Relaxed crystal structures

PdAl (Pm-3m), relaxed in PBEsol:
{"group": "Pm-3m", "cell": {"a": 3.042}, "sites": [["Pd", "1a", 0, 0, 0], ["Al", "1b", 0.5, 0.5, 0.5]]}
